Relaxed structures from a DFT study of Co substituting for Si at the coincidence interface of B20 CoSi(001) with Ru(0001)

They can include metastable forms and reference structures, such as a clean host or a free molecule. Learned potentials proposed many of the starting structures, and made any amorphous part.

A periodic cell (64 Co and 64 Si atoms), relaxed in r2SCAN:
128
Lattice="0 8.7648 8.7648 8.7648 0 8.7648 8.7648 8.7648 0" pbc="T T T"
Co 0.638 0.637 0.638
Co 5.02 5.02 0.639
Co 3.744 2.829 1.554
Co 8.126 7.212 1.553
Co 1.553 3.745 2.83
Co 5.935 3.744 2.83
Co 5.935 8.127 2.83
Co 10.317 8.127 2.83
Si 5.067 5.888 2.877
Si 9.45 10.271 2.877
Co 2.829 1.553 3.745
Si 3.697 3.697 3.697
Co 2.829 5.935 3.745
Co 7.211 5.936 3.745
Si 8.079 8.079 3.697
Co 7.211 10.318 3.745
Co 5.02 0.638 5.021
Co 0.638 5.02 5.021
Co 5.02 5.02 5.021
Co 9.402 5.02 5.021
Co 5.02 9.403 5.021
Co 9.403 9.403 5.021
Si 5.888 2.877 5.068
Si 5.888 7.259 5.069
Si 10.27 7.259 5.069
Si 10.27 11.642 5.068
Co 3.745 2.829 5.936
Co 8.127 2.829 5.936
Si 2.876 5.068 5.889
Si 7.259 5.068 5.889
Co 3.744 7.212 5.936
Co 8.127 7.212 5.936
Co 12.509 7.212 5.936
Si 7.259 9.45 5.888
Si 11.641 9.45 5.889
Co 8.126 11.594 5.936
Co 5.935 3.745 7.212
Co 10.317 3.744 7.212
Co 1.553 8.127 7.212
Co 5.936 8.127 7.212
Co 10.318 8.127 7.212
Co 14.7 8.127 7.212
Co 5.935 12.509 7.212
Co 10.317 12.509 7.212
Si 5.067 5.888 7.26
Si 9.45 5.888 7.26
Si 5.067 10.271 7.259
Si 9.45 10.271 7.259
Si 13.832 10.27 7.26
Si 9.45 14.653 7.259
Co 7.211 1.553 8.127
Si 8.079 3.697 8.08
Co 2.829 5.935 8.127
Co 7.211 5.936 8.127
Co 11.594 5.935 8.127
Si 3.697 8.079 8.08
Si 8.079 8.079 8.079
Si 12.462 8.079 8.08
Co 2.829 10.318 8.127
Co 7.211 10.318 8.127
Co 11.594 10.318 8.127
Si 8.079 12.462 8.08
Si 12.461 12.462 8.08
Co 7.212 14.7 8.127
Co 5.02 5.021 9.403
Co 9.403 5.021 9.404
Co 5.02 9.403 9.403
Co 9.403 9.403 9.403
Co 13.785 9.403 9.403
Co 9.403 13.785 9.403
Si 10.27 2.877 9.451
Si 5.888 7.259 9.451
Si 10.27 7.259 9.451
Si 14.653 7.259 9.451
Si 5.888 11.642 9.451
Si 10.27 11.642 9.451
Si 14.652 11.642 9.451
Si 10.27 16.024 9.451
Co 8.126 2.829 10.318
Si 7.259 5.068 10.271
Si 11.641 5.068 10.271
Co 3.744 7.212 10.319
Co 8.126 7.212 10.318
Co 12.509 7.211 10.319
Si 2.876 9.45 10.271
Si 7.259 9.45 10.271
Si 11.641 9.45 10.271
Si 16.023 9.45 10.271
Co 8.126 11.594 10.318
Co 12.509 11.594 10.318
Si 7.259 13.832 10.271
Si 11.641 13.833 10.271
Si 9.45 5.888 11.642
Co 5.935 8.127 11.594
Co 10.318 8.127 11.594
Si 5.067 10.271 11.642
Si 9.45 10.271 11.642
Si 13.832 10.271 11.642
Co 10.318 12.509 11.595
Co 14.7 12.509 11.595
Si 9.45 14.653 11.642
Si 13.832 14.653 11.642
Co 7.211 5.935 12.51
Si 8.079 8.079 12.462
Si 12.461 8.079 12.462
Co 7.211 10.318 12.509
Co 11.594 10.318 12.509
Si 8.079 12.461 12.462
Si 12.461 12.462 12.462
Si 16.844 12.462 12.462
Co 11.593 14.7 12.51
Si 12.461 16.844 12.462
Si 10.27 7.259 13.833
Co 9.402 9.402 13.785
Si 10.27 11.641 13.833
Si 14.652 11.642 13.833
Co 13.785 13.785 13.786
Si 14.653 16.024 13.833
Co 8.126 7.211 14.701
Si 7.259 9.45 14.653
Si 11.641 9.45 14.653
Co 12.508 11.594 14.7
Si 11.641 13.833 14.653
Si 16.024 13.832 14.653
Si 9.45 10.27 16.024
Si 13.832 14.653 16.024
Si 12.461 12.462 16.844
Si 16.844 16.844 16.845

A periodic cell (65 Co and 63 Si atoms, net moment 4.9 μB), relaxed in r2SCAN:
128
Lattice="0 8.7648 8.7648 8.7648 0 8.7648 8.7648 8.7648 0" pbc="T T T"
Co 0.625 0.627 0.629
Co 5.021 5.005 0.636
Co 3.72 2.795 1.502
Co 8.127 7.211 1.553
Co 1.502 3.722 2.799
Co 6.004 3.752 2.788
Co 5.93 8.118 2.83
Co 10.307 8.116 2.824
Si 5.042 5.835 2.906
Si 9.431 10.256 2.867
Co 2.796 1.507 3.72
Co 3.727 3.741 3.723
Co 7.216 5.939 3.746
Si 8.074 8.076 3.7
Co 7.207 10.313 3.744
Co 2.797 5.991 3.752
Co 5.004 0.637 5.023
Si 5.831 2.909 5.036
Co 0.638 5.021 5.008
Co 9.405 5.023 5.027
Co 5.025 9.406 5.024
Co 9.408 9.397 5.015
Si 10.326 11.667 5.035
Co 5.08 5.084 5.094
Si 5.9 7.269 5.08
Si 10.273 7.257 5.072
Co 8.119 2.829 5.932
Si 2.901 5.048 5.856
Si 7.269 5.078 5.903
Co 3.741 7.219 5.939
Co 8.138 7.219 5.944
Co 12.507 7.205 5.943
Si 11.634 9.44 5.893
Si 7.268 9.456 5.889
Co 8.148 11.597 5.925
Co 3.753 2.794 6
Co 5.938 3.746 7.217
Co 10.312 3.744 7.209
Co 1.55 8.13 7.212
Co 5.941 8.139 7.22
Co 10.321 8.121 7.223
Co 14.698 8.122 7.215
Co 5.942 12.509 7.204
Co 10.328 12.513 7.203
Si 9.455 14.651 7.248
Si 5.077 5.905 7.274
Si 9.455 5.889 7.27
Si 5.07 10.275 7.256
Si 9.458 10.272 7.252
Si 13.84 10.261 7.272
Co 7.208 1.553 8.129
Si 8.075 3.699 8.076
Co 2.827 5.933 8.123
Co 7.218 5.943 8.141
Co 11.596 5.925 8.149
Si 3.697 8.076 8.078
Si 8.083 8.084 8.085
Si 12.461 8.069 8.089
Co 2.821 10.309 8.119
Co 7.221 10.322 8.121
Co 11.586 10.314 8.139
Si 8.088 12.462 8.069
Si 12.462 12.465 8.094
Co 7.213 14.699 8.121
Si 10.252 2.865 9.434
Co 5.021 5.026 9.408
Co 9.395 5.015 9.411
Co 5.012 9.411 9.396
Co 9.401 9.403 9.406
Co 13.782 9.395 9.409
Si 5.892 11.635 9.437
Co 9.406 13.783 9.396
Si 10.267 16.018 9.444
Si 14.649 7.246 9.458
Si 5.887 7.27 9.458
Si 10.269 7.251 9.46
Si 10.274 11.644 9.451
Si 14.649 11.642 9.452
Co 8.114 2.823 10.309
Si 11.664 5.034 10.319
Si 7.255 5.071 10.276
Co 3.742 7.209 10.314
Co 8.119 7.222 10.324
Co 12.513 7.2 10.332
Si 2.864 9.431 10.257
Si 11.642 9.449 10.276
Si 16.015 9.443 10.271
Si 7.247 9.46 10.272
Co 8.136 11.585 10.317
Co 12.51 11.594 10.322
Si 7.27 13.844 10.26
Si 11.641 13.834 10.271
Si 9.436 5.892 11.637
Co 10.315 8.133 11.59
Co 5.921 8.152 11.598
Si 9.449 10.274 11.645
Si 13.832 10.268 11.643
Co 10.32 12.511 11.595
Co 14.697 12.511 11.596
Si 9.45 14.651 11.643
Si 13.83 14.659 11.644
Si 5.027 10.332 11.673
Co 7.203 5.942 12.51
Si 8.066 8.089 12.463
Si 12.466 8.091 12.464
Co 7.197 10.334 12.516
Co 11.592 10.32 12.512
Si 8.093 12.463 12.468
Si 12.462 12.463 12.464
Si 16.836 12.457 12.461
Co 11.594 14.699 12.512
Si 12.458 16.839 12.458
Si 10.258 7.27 13.843
Co 9.392 9.408 13.783
Si 10.267 11.642 13.834
Si 14.657 11.642 13.832
Co 13.784 13.785 13.785
Si 14.646 16.029 13.833
Si 16.027 13.832 14.648
Co 8.12 7.214 14.7
Si 7.243 9.459 14.652
Si 11.64 9.451 14.651
Co 12.509 11.595 14.699
Si 11.641 13.832 14.658
Si 9.441 10.27 16.018
Si 13.831 14.649 16.027
Si 12.457 12.46 16.835
Si 16.838 16.84 16.84

A periodic cell (61 Co, 60 Ru and 59 Si atoms, net moment 3.8 μB), relaxed in r2SCAN with the first 35 atoms held:
180
Lattice="8.7644 4.3822 0 -4.3822 8.7644 0 -0.4454 -0.5317 22.0139" pbc="T T T"
Ru 6.152 5.039 18.235
Ru -1.704 7.624 18.247
Ru 2.967 8.652 18.239
Ru 4.85 10.353 18.237
Ru 2.068 1.656 18.336
Ru 1.381 4.234 18.259
Ru 0.808 6.862 18.334
Ru 5.459 7.745 18.303
Ru 2.334 11.246 18.254
Ru 4.05 3.344 18.369
Ru -1.215 5.095 18.37
Ru 0.221 9.456 18.442
Ru -0.606 2.473 18.492
Ru -0.081 -0.174 18.567
Ru 3.491 5.972 18.563
Si 1.518 5.778 20.31
Si -2.846 5.906 20.283
Si 5.727 5.969 20.322
Co 2.265 7.986 20.345
Si 1.44 10.272 20.301
Co 2.367 3.61 20.377
Co -2.054 3.701 20.404
Co 6.685 3.731 20.366
Co -2.191 8.228 20.38
Si 1.256 1.531 20.461
Si 0.102 3.701 20.8
Si 4.454 8.05 20.829
Si 0.047 8.065 20.764
Si 4.497 3.641 21.019
Co -0.761 5.935 21.112
Si -4.341 8.024 21.062
Co 3.595 10.253 21.07
Co -0.853 1.538 21.203
Co 3.602 5.895 21.247
Co -0.76 10.262 21.161
Co 1.792 5.449 0.42
Co -2.598 5.5 0.399
Co 1.79 9.831 0.404
Co 1.776 1.115 0.5
Si 2.694 3.314 0.507
Co 6.173 5.493 0.453
Si -1.697 7.732 0.455
Si 2.665 7.691 0.49
Si 7.048 7.738 0.501
Si 2.688 12.089 0.467
Si -0.342 5.522 1.244
Si 4.042 9.896 1.245
Si -0.36 1.151 1.297
Co 4.941 3.256 1.344
Si 4.051 5.516 1.313
Co -3.848 7.646 1.325
Si -0.335 9.89 1.269
Co 0.545 3.284 1.371
Co 0.541 7.649 1.351
Co 4.931 7.668 1.369
Co -1.662 4.224 2.619
Co 2.726 4.208 2.627
Co 7.104 4.2 2.614
Co -1.657 8.582 2.616
Co 2.714 8.594 2.602
Si 1.853 1.97 2.693
Si 1.849 6.34 2.672
Si -2.531 6.352 2.659
Si 6.233 6.351 2.684
Si 1.854 10.722 2.669
Co -0.397 2.026 3.542
Co 3.996 2.017 3.542
Si 0.48 4.168 3.493
Si 4.871 4.153 3.491
Co -0.394 6.405 3.525
Co 3.988 6.401 3.543
Si -3.901 8.54 3.478
Si 0.48 8.546 3.489
Si 4.858 8.552 3.49
Co 3.99 10.783 3.527
Co 1.797 1.094 4.814
Co -2.591 5.502 4.812
Co 1.803 5.489 4.819
Co 6.18 5.481 4.818
Co 1.8 9.871 4.817
Si -1.718 3.349 4.862
Si 2.677 3.344 4.869
Si -1.708 7.726 4.862
Si 2.671 7.728 4.859
Si 2.674 12.109 4.862
Si -0.335 1.168 5.677
Co 0.536 3.303 5.733
Si -0.342 5.542 5.664
Si 4.047 5.532 5.68
Co -3.861 7.683 5.745
Co 0.534 7.681 5.735
Co 4.909 7.673 5.731
Si -0.336 9.925 5.686
Si 4.039 9.933 5.679
Co 4.912 3.3 5.754
Co -1.662 4.235 6.983
Co 2.756 4.226 7.017
Co 7.14 4.247 6.996
Co -1.642 8.618 6.997
Co 2.741 8.615 6.995
Si 1.853 1.988 7.065
Si 6.23 6.348 7.091
Si -2.53 6.413 7.094
Si 1.865 6.367 7.078
Si 1.858 10.765 7.064
Si 0.488 4.213 7.841
Si 4.858 8.552 7.841
Co -0.392 2.038 7.919
Co 3.955 2.017 7.936
Si 4.886 4.14 7.924
Co -0.366 6.401 7.875
Co 4.01 6.375 7.912
Si 0.455 8.529 7.887
Si -3.865 8.577 7.885
Co 3.946 10.842 7.927
Co -2.652 5.48 9.123
Co 1.854 9.839 9.128
Co 1.866 1.143 9.242
Co 1.836 5.472 9.218
Si -1.7 3.367 9.275
Co 6.254 5.399 9.281
Si 2.839 7.763 9.344
Si 2.649 3.322 9.489
Co -1.56 7.75 9.565
Si 2.682 12.033 9.775
Co 4.83 3.155 10.028
Co 0.439 3.473 9.993
Si 4.077 5.532 10.049
Si -0.596 5.584 10.018
Co 0.79 7.549 9.999
Co -3.793 7.692 9.96
Co 4.982 7.665 10.015
Si -0.214 1.238 10.064
Si -0.234 9.663 10.053
Si 4.016 9.901 10.086
Ru -1.693 3.572 11.822
Ru 2.98 4.409 11.78
Ru -2.301 6.242 11.871
Ru 2.441 7.087 11.94
Ru 1.834 9.704 11.882
Ru 0.463 5.321 12.025
Ru -2.844 8.832 11.964
Ru 3.818 11.468 12.045
Ru 3.497 1.867 12.067
Ru 0.952 2.638 12.134
Ru 7.58 5.319 12.105
Ru 5.093 6.213 12.115
Ru -0.309 7.991 12.062
Ru 4.467 8.815 12.138
Ru 5.663 3.621 12.157
Ru -1.206 5.05 14.048
Ru -0.006 -0.174 14.128
Ru -0.633 2.455 14.109
Ru 4.04 3.341 14.134
Ru 3.456 5.934 14.118
Ru 0.864 6.827 14.098
Ru -1.824 7.68 14.11
Ru 2.859 8.547 14.074
Ru 0.251 9.471 14.08
Ru 4.944 10.355 14.121
Ru 2.302 11.168 14.131
Ru 2.034 1.536 14.219
Ru 1.468 4.173 14.158
Ru 5.575 7.685 14.178
Ru 6.109 5.081 14.262
Ru 3.609 1.85 16.246
Ru 5.594 3.563 16.225
Ru 0.326 5.373 16.198
Ru -2.256 6.194 16.203
Ru -0.223 7.996 16.174
Ru 4.447 8.859 16.165
Ru 1.798 9.702 16.211
Ru 3.853 11.535 16.196
Ru 0.907 2.717 16.268
Ru -1.668 3.598 16.266
Ru 3.003 4.5 16.275
Ru 7.739 5.372 16.278
Ru 4.98 6.246 16.262
Ru 2.407 7.095 16.262
Ru -2.852 8.822 16.278

A periodic cell (61 Co, 60 Ru and 59 Si atoms, net moment 15 μB), relaxed in r2SCAN with the first 35 atoms held:
180
Lattice="8.7644 4.3822 0 -4.3822 8.7644 0 -0.4454 -0.5317 22.0139" pbc="T T T"
Ru 6.152 5.039 18.235
Ru -1.704 7.624 18.247
Ru 2.967 8.652 18.239
Ru 4.85 10.353 18.237
Ru 2.068 1.656 18.336
Ru 1.381 4.234 18.259
Ru 0.808 6.862 18.334
Ru 5.459 7.745 18.303
Ru 2.334 11.246 18.254
Ru 4.05 3.344 18.369
Ru -1.215 5.095 18.37
Ru 0.221 9.456 18.442
Ru -0.606 2.473 18.492
Ru -0.081 -0.174 18.567
Ru 3.491 5.972 18.563
Si 1.518 5.778 20.31
Si -2.846 5.906 20.283
Si 5.727 5.969 20.322
Co 2.265 7.986 20.345
Si 1.44 10.272 20.301
Co 2.367 3.61 20.377
Co -2.054 3.701 20.404
Co 6.685 3.731 20.366
Co -2.191 8.228 20.38
Si 1.256 1.531 20.461
Si 0.102 3.701 20.8
Si 4.454 8.05 20.829
Si 0.047 8.065 20.764
Si 4.497 3.641 21.019
Co -0.761 5.935 21.112
Si -4.341 8.024 21.062
Co 3.595 10.253 21.07
Co -0.853 1.538 21.203
Co 3.602 5.895 21.247
Co -0.76 10.262 21.161
Co 1.797 5.446 0.42
Co -2.606 5.495 0.404
Co 1.799 9.838 0.395
Co 1.776 1.112 0.499
Si 2.694 3.312 0.507
Co 6.169 5.483 0.458
Si -1.698 7.725 0.454
Si 2.665 7.691 0.496
Si 7.045 7.737 0.501
Si 2.693 12.083 0.467
Si -0.34 5.517 1.238
Si 4.038 9.891 1.248
Si -0.356 1.148 1.301
Co 4.949 3.252 1.348
Si 4.047 5.514 1.317
Co -3.852 7.643 1.331
Co 0.538 7.644 1.347
Si -0.331 9.883 1.264
Co 0.546 3.278 1.371
Co 4.932 7.66 1.376
Co -1.662 4.219 2.616
Co 2.725 4.2 2.63
Co 7.099 4.198 2.608
Co -1.653 8.576 2.612
Co 2.718 8.587 2.612
Si 1.853 1.964 2.693
Si -2.533 6.346 2.655
Si 1.847 6.335 2.674
Si 6.229 6.345 2.693
Si 1.855 10.713 2.671
Co 3.997 2.013 3.538
Si 4.866 4.147 3.497
Si 0.477 4.155 3.495
Co -0.395 6.393 3.523
Si -3.901 8.535 3.478
Si 0.483 8.537 3.482
Si 4.855 8.54 3.493
Co 3.988 10.781 3.529
Co -0.4 2.012 3.55
Co 3.987 6.387 3.55
Co 1.797 1.091 4.812
Co -2.586 5.482 4.801
Co 1.801 5.472 4.824
Co 6.176 5.465 4.827
Si -1.712 7.716 4.849
Co 1.799 9.866 4.816
Si -1.719 3.333 4.867
Si 2.675 3.332 4.879
Si 2.668 7.715 4.856
Si 2.672 12.099 4.872
Si -0.34 1.147 5.688
Co 0.534 3.285 5.738
Si -0.346 5.527 5.666
Si 4.043 5.521 5.696
Co -3.853 7.682 5.724
Co 0.529 7.659 5.715
Co 4.91 7.657 5.737
Si -0.336 9.914 5.675
Si 4.043 9.92 5.673
Co 4.906 3.286 5.769
Co -1.663 4.222 6.985
Co 2.767 4.21 7.039
Co 7.112 4.227 7.01
Co -1.643 8.604 6.974
Co 2.741 8.593 6.978
Si 1.846 1.96 7.074
Si 6.226 6.339 7.095
Si -2.54 6.374 7.05
Si 1.855 6.355 7.079
Si 1.875 10.768 7.084
Si 0.476 4.178 7.842
Si 0.488 8.527 7.829
Co -0.397 2.01 7.933
Co 3.956 1.999 7.931
Co -0.41 6.415 7.897
Co 3.996 6.386 7.938
Si -3.926 8.545 7.879
Si 4.849 8.554 7.851
Co 3.993 10.786 7.892
Si 4.931 4.114 7.965
Co -2.621 5.48 9.131
Co 1.82 9.802 9.115
Co 1.915 1.017 9.203
Co 1.799 5.448 9.202
Si -1.719 3.345 9.284
Co 6.179 5.506 9.32
Si 2.767 7.747 9.374
Si 2.619 3.282 9.468
Si -1.595 7.668 9.568
Co 2.681 12.102 9.757
Co -3.733 7.643 9.95
Si -0.168 1.118 10.048
Co 0.439 3.388 9.997
Si -0.541 5.451 9.989
Co 0.648 7.56 9.964
Co 4.944 7.691 10.021
Co 4.757 3.164 10.058
Si 4.003 5.547 10.067
Si -0.237 9.695 10.056
Si 3.958 9.958 10.067
Ru -1.693 3.579 11.835
Ru 2.967 4.404 11.815
Ru -2.279 6.257 11.837
Ru 1.838 9.737 11.85
Ru 2.418 7.104 11.909
Ru 0.463 5.335 12.031
Ru -2.861 8.857 11.998
Ru 3.507 1.861 12.081
Ru 0.957 2.638 12.147
Ru 7.573 5.312 12.08
Ru 5.105 6.207 12.094
Ru -0.263 7.999 12.101
Ru 4.464 8.839 12.12
Ru 3.854 11.484 12.056
Ru 5.675 3.625 12.159
Ru -0.011 -0.164 14.131
Ru -0.635 2.46 14.11
Ru 4.038 3.347 14.136
Ru -1.203 5.057 14.05
Ru 3.455 5.942 14.103
Ru 0.866 6.832 14.112
Ru -1.816 7.683 14.107
Ru 2.863 8.556 14.063
Ru 0.263 9.484 14.098
Ru 4.952 10.358 14.115
Ru 2.309 11.173 14.13
Ru 2.034 1.544 14.225
Ru 1.467 4.178 14.158
Ru 5.57 7.693 14.164
Ru 6.108 5.085 14.252
Ru 3.611 1.855 16.248
Ru 5.597 3.569 16.222
Ru 0.327 5.375 16.201
Ru -2.254 6.199 16.199
Ru -0.22 8 16.184
Ru 4.448 8.862 16.163
Ru 1.806 9.706 16.21
Ru 3.859 11.539 16.196
Ru 0.907 2.721 16.272
Ru -1.673 3.601 16.266
Ru 3.006 4.506 16.275
Ru 7.736 5.376 16.277
Ru 4.98 6.249 16.255
Ru 2.41 7.099 16.257
Ru -2.85 8.825 16.278

A periodic cell (61 Co, 60 Ru and 59 Si atoms, net moment 11 μB), relaxed in r2SCAN with the first 35 atoms held:
180
Lattice="8.7644 4.3822 0 -4.3822 8.7644 0 -0.4454 -0.5317 22.0139" pbc="T T T"
Ru 6.152 5.039 18.235
Ru -1.704 7.624 18.247
Ru 2.967 8.652 18.239
Ru 4.85 10.353 18.237
Ru 2.068 1.656 18.336
Ru 1.381 4.234 18.259
Ru 0.808 6.862 18.334
Ru 5.459 7.745 18.303
Ru 2.334 11.246 18.254
Ru 4.05 3.344 18.369
Ru -1.215 5.095 18.37
Ru 0.221 9.456 18.442
Ru -0.606 2.473 18.492
Ru -0.081 -0.174 18.567
Ru 3.491 5.972 18.563
Si 1.518 5.778 20.31
Si -2.846 5.906 20.283
Si 5.727 5.969 20.322
Co 2.265 7.986 20.345
Si 1.44 10.272 20.301
Co 2.367 3.61 20.377
Co -2.054 3.701 20.404
Co 6.685 3.731 20.366
Co -2.191 8.228 20.38
Si 1.256 1.531 20.461
Si 0.102 3.701 20.8
Si 4.454 8.05 20.829
Si 0.047 8.065 20.764
Si 4.497 3.641 21.019
Co -0.761 5.935 21.112
Si -4.341 8.024 21.062
Co 3.595 10.253 21.07
Co -0.853 1.538 21.203
Co 3.602 5.895 21.247
Co -0.76 10.262 21.161
Co 1.776 5.436 0.422
Co -2.608 5.491 0.401
Co 1.79 9.832 0.393
Co 1.764 1.107 0.496
Si 2.684 3.301 0.5
Co 6.16 5.483 0.458
Si -1.71 7.719 0.454
Si 2.654 7.686 0.493
Si 7.03 7.733 0.498
Si 2.68 12.075 0.461
Si -0.363 5.512 1.242
Si 4.029 9.881 1.244
Si -0.373 1.135 1.294
Co 4.932 3.241 1.339
Si 4.035 5.506 1.312
Co 0.525 7.635 1.335
Si -0.345 9.867 1.26
Co 4.901 12.02 1.325
Co 0.535 3.273 1.367
Co 4.912 7.653 1.372
Co -1.686 4.204 2.618
Co 2.695 4.194 2.612
Co 7.074 4.182 2.6
Co -1.68 8.565 2.613
Co 2.696 8.57 2.612
Si 1.829 1.947 2.685
Si -2.553 6.331 2.653
Si 1.818 6.328 2.673
Si 6.206 6.334 2.682
Si 1.832 10.694 2.662
Co -0.427 1.998 3.537
Co 3.97 1.995 3.534
Si 0.446 4.146 3.484
Si 4.836 4.13 3.476
Co -0.415 6.378 3.533
Co 3.956 6.375 3.544
Si -3.928 8.516 3.465
Si 0.454 8.513 3.481
Si 4.829 8.523 3.489
Co 3.964 10.757 3.521
Co 1.76 1.07 4.802
Si 2.635 3.315 4.846
Co 6.134 5.44 4.81
Co -2.623 5.465 4.806
Co 1.748 5.459 4.822
Si -1.743 7.694 4.842
Co 1.76 9.834 4.808
Si 2.63 12.066 4.838
Si -1.758 3.314 4.852
Si 2.627 7.691 4.87
Si -0.376 1.124 5.657
Co 0.491 3.269 5.733
Co 4.877 3.264 5.75
Si -0.385 5.516 5.679
Si 4.003 5.509 5.679
Co -3.901 7.64 5.712
Co 4.871 7.637 5.732
Si -0.37 9.89 5.673
Si 3.994 9.882 5.668
Co 0.495 7.638 5.77
Si 1.822 1.956 7.045
Co -1.686 4.181 6.982
Co 2.698 4.205 6.959
Co 7.069 4.203 6.957
Si -2.573 6.348 7.041
Co -1.671 8.578 6.953
Co 2.69 8.577 7.005
Si 1.796 6.329 7.142
Si 6.168 6.296 7.08
Si 1.801 10.713 7.072
Si 0.467 4.148 7.848
Si -3.967 8.49 7.824
Si 4.805 8.503 7.849
Co -0.45 1.98 7.892
Co 3.909 2 7.922
Si 4.806 4.113 7.92
Co 3.948 6.327 7.934
Co -0.464 6.37 7.925
Si 0.394 8.521 7.945
Co 3.904 10.771 7.901
Co 1.771 0.956 9.093
Co -2.651 5.436 9.09
Co 1.835 9.802 9.165
Si -1.764 3.264 9.269
Co 1.781 5.33 9.313
Co 6.229 5.345 9.255
Si 2.773 7.714 9.369
Si -1.618 7.679 9.692
Si 2.68 11.991 9.785
Si 2.627 2.926 9.889
Co -3.812 7.597 9.911
Si -0.244 1.04 10.023
Co 4.841 3.148 10.011
Co 0.4 3.317 9.972
Si -0.627 5.373 10.015
Co 0.691 7.409 9.98
Co 4.932 7.628 10.018
Si 4.071 5.484 10.059
Co -0.378 9.591 10.082
Si 4.01 9.864 10.084
Ru -1.675 3.591 11.799
Ru 3.005 4.437 11.835
Ru -2.29 6.271 11.831
Ru 2.442 7.13 11.915
Ru -2.83 8.868 11.929
Ru 1.852 9.746 11.873
Ru 0.495 5.356 12.004
Ru 3.549 1.899 12.126
Ru 5.697 3.642 12.142
Ru 7.597 5.373 12.119
Ru 5.115 6.233 12.12
Ru -0.259 8.028 12.085
Ru 4.488 8.832 12.142
Ru 3.856 11.518 12.054
Ru 0.985 2.673 12.152
Ru -1.191 5.071 14.047
Ru 0.005 -0.152 14.132
Ru -0.616 2.478 14.125
Ru 3.471 5.962 14.123
Ru 0.883 6.834 14.113
Ru -1.805 7.692 14.086
Ru 2.866 8.57 14.067
Ru 0.286 9.484 14.118
Ru 4.959 10.375 14.12
Ru 2.319 11.186 14.125
Ru 2.059 1.551 14.211
Ru 4.067 3.367 14.15
Ru 1.476 4.196 14.153
Ru 5.592 7.696 14.185
Ru 6.122 5.094 14.266
Ru 5.609 3.572 16.228
Ru 0.329 5.383 16.201
Ru -2.248 6.206 16.197
Ru -0.216 8.001 16.183
Ru 4.454 8.871 16.161
Ru 1.818 9.717 16.217
Ru 3.865 11.547 16.197
Ru -1.017 0.999 16.283
Ru 3.617 1.861 16.252
Ru 0.919 2.725 16.267
Ru -1.66 3.611 16.267
Ru 3.008 4.513 16.279
Ru 4.988 6.253 16.264
Ru 2.414 7.106 16.267
Ru -2.84 8.833 16.272
